Relaxed surfaces of Ru2IrO6 (P321)

Miller indices refer to the conventional cell with roughly a = 8.8 Å, c = 4.3 Å. A slab's termination, or an adsorbate's site, needn't be the most stable one. Unless it was free, the lattice is the bulk crystal's, which may come from another functional.

A (10-10) slab (6 Ir, 36 O and 12 Ru atoms), relaxed in RPBE:
54
Lattice="4.4058 0 0 0 8.7569 0 0 0 28.991" pbc="T T F"
O 2.866 1.646 7.296
O 3.39 7.456 7.271
O 3.237 4.552 7.424
Ir 2.272 0.015 8.134
Ru 4.222 6.001 8.101
Ru 2.314 3.132 8.288
O 1.215 7.194 8.928
O 1.113 1.411 9.01
O 1.041 4.42 8.99
O 3.283 8.587 9.85
O 3.338 2.866 9.918
O 3.394 5.816 9.878
Ru 0.02 1.288 10.65
Ir 0.023 4.338 10.704
Ru 2.186 7.129 10.705
O 1.053 2.835 11.481
O 1.101 8.591 11.524
O 1.053 5.776 11.619
O 3.253 1.406 12.291
O 3.402 4.402 12.419
O 3.238 7.226 12.464
Ru 2.215 2.958 13.092
Ir 2.183 8.745 13.225
Ru 0.007 5.889 13.368
O 1.093 1.512 13.943
O 1.187 4.438 14.058
O 1.114 7.349 14.196
O 3.291 2.971 14.795
O 3.219 0.059 14.933
O 3.313 5.89 15.047
Ru 4.399 1.51 15.623
Ir 2.223 4.366 15.766
Ru 2.191 7.336 15.899
O 1.168 2.847 16.527
O 1.004 0.024 16.572
O 1.153 5.785 16.7
O 3.353 1.398 17.372
O 3.304 4.213 17.467
O 3.352 7.213 17.51
Ru 2.219 2.751 18.286
Ru 4.386 5.666 18.341
Ir 4.382 8.717 18.287
O 1.012 1.437 19.113
O 1.123 4.209 19.141
O 1.067 7.245 19.073
O 3.365 0.042 20.001
O 3.293 5.789 19.981
O 3.191 2.816 20.063
Ru 2.092 7.51 20.703
Ru 0.184 1.623 20.89
Ir 2.134 4.393 20.857
O 1.169 0.174 21.567
O 1.016 3.078 21.72
O 1.54 6.025 21.695

A (10-10) slab with S added as an adsorbate (12 Ir, 72 O, 24 Ru and 1 S atoms), relaxed in RPBE with the first 54 atoms held:
109
Lattice="-8.8117 0 0 -4.4058 -8.7569 0 0 0 28.991" pbc="T T F"
O -10.352 -7.111 6.046
O -5.946 -7.111 6.046
O -5.422 -1.301 6.021
O -1.016 -1.301 6.021
O -9.981 -4.205 6.174
O -5.575 -4.205 6.174
Ir -10.946 -8.742 6.884
Ir -6.54 -8.742 6.884
Ru -8.995 -2.756 6.851
Ru -4.59 -2.756 6.851
Ru -10.903 -5.625 7.038
Ru -6.498 -5.625 7.038
O -7.771 -4.337 7.74
O -3.365 -4.337 7.74
O -7.597 -1.562 7.678
O -3.191 -1.562 7.678
O -12.105 -7.346 7.76
O -7.699 -7.346 7.76
O -9.824 -2.941 8.628
O -5.418 -2.941 8.628
O -5.529 -0.169 8.6
O -1.123 -0.169 8.6
O -9.879 -5.891 8.668
O -5.473 -5.891 8.668
Ru -8.791 -7.469 9.4
Ru -4.386 -7.469 9.4
Ir -8.788 -4.419 9.454
Ir -4.382 -4.419 9.454
Ru -6.625 -1.628 9.455
Ru -2.219 -1.628 9.455
O -7.758 -5.922 10.231
O -3.352 -5.922 10.231
O -7.71 -0.166 10.274
O -3.304 -0.166 10.274
O -7.759 -2.981 10.369
O -3.353 -2.981 10.369
O -9.964 -7.351 11.041
O -5.558 -7.351 11.041
O -9.816 -4.355 11.169
O -5.41 -4.355 11.169
O -5.573 -1.531 11.214
O -1.168 -1.531 11.214
Ru -11.003 -5.799 11.842
Ru -6.597 -5.799 11.842
Ir -6.629 -0.012 11.975
Ir -2.223 -0.012 11.975
Ru -8.805 -2.868 12.118
Ru -4.399 -2.868 12.118
O -12.124 -7.245 12.693
O -7.718 -7.245 12.693
O -7.625 -4.319 12.808
O -3.219 -4.319 12.808
O -7.697 -1.408 12.946
O -3.291 -1.408 12.946
O -9.934 -5.783 13.543
O -5.521 -5.789 13.544
O -9.995 -8.698 13.68
O -5.59 -8.693 13.681
O -9.906 -2.862 13.798
O -5.503 -2.873 13.8
Ru -8.829 -7.244 14.371
Ru -4.411 -7.239 14.37
Ir -10.991 -4.386 14.523
Ir -6.593 -4.396 14.516
Ru -6.615 -1.417 14.646
Ru -2.212 -1.411 14.65
O -12.203 -8.726 15.308
O -7.81 -8.722 15.328
O -7.677 -5.9 15.269
O -3.237 -5.902 15.285
O -7.652 -2.971 15.445
O -3.244 -2.958 15.448
O -9.884 -7.356 16.12
O -5.461 -7.342 16.113
O -9.915 -4.535 16.232
O -5.486 -4.532 16.209
O -1.047 -1.536 16.245
O -5.456 -1.54 16.26
Ru -6.611 -5.969 17.013
Ir -8.825 -0.033 17.007
Ir -4.44 -0.029 17.039
Ru -11.012 -6.005 17.052
Ru -8.798 -3.1 17.087
Ru -4.416 -3.08 17.082
O -7.748 -1.517 17.819
O -3.321 -1.482 17.814
O -12.191 -7.354 17.876
O -7.831 -7.285 17.856
O -7.643 -4.486 17.926
O -3.281 -4.538 17.914
O -9.881 -8.712 18.75
O -5.441 -8.685 18.725
O -5.621 -5.977 18.734
O -5.448 -2.965 18.734
O -9.89 -2.916 18.731
O -10.053 -5.928 18.828
Ru -2.313 -1.19 19.449
Ru -6.713 -1.275 19.461
Ru -4.315 -7.231 19.642
Ru -8.653 -7.079 19.626
Ir -2.237 -4.253 19.574
Ir -6.44 -4.442 19.716
O -12.062 -8.611 20.335
O -7.674 -8.541 20.28
O -7.789 -5.683 20.476
O -7.1 -2.74 20.513
O -2.838 -2.663 20.467
O -3.498 -5.566 20.566
S -4.991 -5.262 21.331

A (10-10) slab with S added as an adsorbate (12 Ir, 72 O, 24 Ru and 1 S atoms), relaxed in RPBE with the first 54 atoms held:
109
Lattice="-8.8117 0 0 -4.4058 -8.7569 0 0 0 28.991" pbc="T T F"
O -10.352 -7.111 6.046
O -5.946 -7.111 6.046
O -5.422 -1.301 6.021
O -1.016 -1.301 6.021
O -9.981 -4.205 6.174
O -5.575 -4.205 6.174
Ir -10.946 -8.742 6.884
Ir -6.54 -8.742 6.884
Ru -8.995 -2.756 6.851
Ru -4.59 -2.756 6.851
Ru -10.903 -5.625 7.038
Ru -6.498 -5.625 7.038
O -7.771 -4.337 7.74
O -3.365 -4.337 7.74
O -7.597 -1.562 7.678
O -3.191 -1.562 7.678
O -12.105 -7.346 7.76
O -7.699 -7.346 7.76
O -9.824 -2.941 8.628
O -5.418 -2.941 8.628
O -5.529 -0.169 8.6
O -1.123 -0.169 8.6
O -9.879 -5.891 8.668
O -5.473 -5.891 8.668
Ru -8.791 -7.469 9.4
Ru -4.386 -7.469 9.4
Ir -8.788 -4.419 9.454
Ir -4.382 -4.419 9.454
Ru -6.625 -1.628 9.455
Ru -2.219 -1.628 9.455
O -7.758 -5.922 10.231
O -3.352 -5.922 10.231
O -7.71 -0.166 10.274
O -3.304 -0.166 10.274
O -7.759 -2.981 10.369
O -3.353 -2.981 10.369
O -9.964 -7.351 11.041
O -5.558 -7.351 11.041
O -9.816 -4.355 11.169
O -5.41 -4.355 11.169
O -5.573 -1.531 11.214
O -1.168 -1.531 11.214
Ru -11.003 -5.799 11.842
Ru -6.597 -5.799 11.842
Ir -6.629 -0.012 11.975
Ir -2.223 -0.012 11.975
Ru -8.805 -2.868 12.118
Ru -4.399 -2.868 12.118
O -12.124 -7.245 12.693
O -7.718 -7.245 12.693
O -7.625 -4.319 12.808
O -3.219 -4.319 12.808
O -7.697 -1.408 12.946
O -3.291 -1.408 12.946
O -9.938 -5.777 13.545
O -5.523 -5.79 13.544
O -9.997 -8.689 13.679
O -5.585 -8.702 13.679
O -9.903 -2.87 13.805
O -5.504 -2.866 13.8
Ru -8.822 -7.237 14.359
Ru -4.417 -7.247 14.375
Ir -11.005 -4.38 14.528
Ir -6.587 -4.389 14.516
Ru -6.621 -1.407 14.65
Ru -2.197 -1.414 14.652
O -12.21 -8.718 15.333
O -7.78 -8.722 15.295
O -7.661 -5.911 15.253
O -3.266 -5.898 15.264
O -7.646 -2.954 15.444
O -3.26 -2.951 15.464
O -9.877 -7.334 16.099
O -5.455 -7.35 16.135
O -9.904 -4.511 16.217
O -5.507 -4.519 16.219
O -5.467 -1.515 16.253
O -1.031 -1.517 16.269
Ru -11.019 -5.97 17.011
Ru -6.624 -5.992 17.011
Ir -4.408 0 16.987
Ru -8.815 -3.061 17.094
Ru -4.446 -3.062 17.101
Ir -8.801 -0.02 17.069
O -3.348 -1.473 17.834
O -12.226 -7.256 17.886
O -7.787 -7.315 17.857
O -7.7 -4.531 17.858
O -3.293 -4.513 17.891
O -7.748 -1.515 17.885
O -9.831 -8.666 18.656
O -9.918 -2.932 18.72
O -5.371 -8.678 18.817
O -10.127 -5.898 18.804
O -5.712 -5.882 18.805
O -5.58 -2.983 18.779
Ru -6.563 -1.312 19.482
Ru -2.309 -1.159 19.471
Ru -4.308 -6.955 19.602
Ir -2.268 -4.292 19.597
Ru -8.895 -7.232 19.725
Ir -6.813 -4.409 19.674
O -7.633 -8.583 20.356
O -3.459 -5.532 20.447
O -11.889 -8.401 20.52
O -7.943 -5.711 20.483
O -7.251 -2.766 20.507
O -2.835 -2.66 20.452
S -10.38 -8.277 21.214
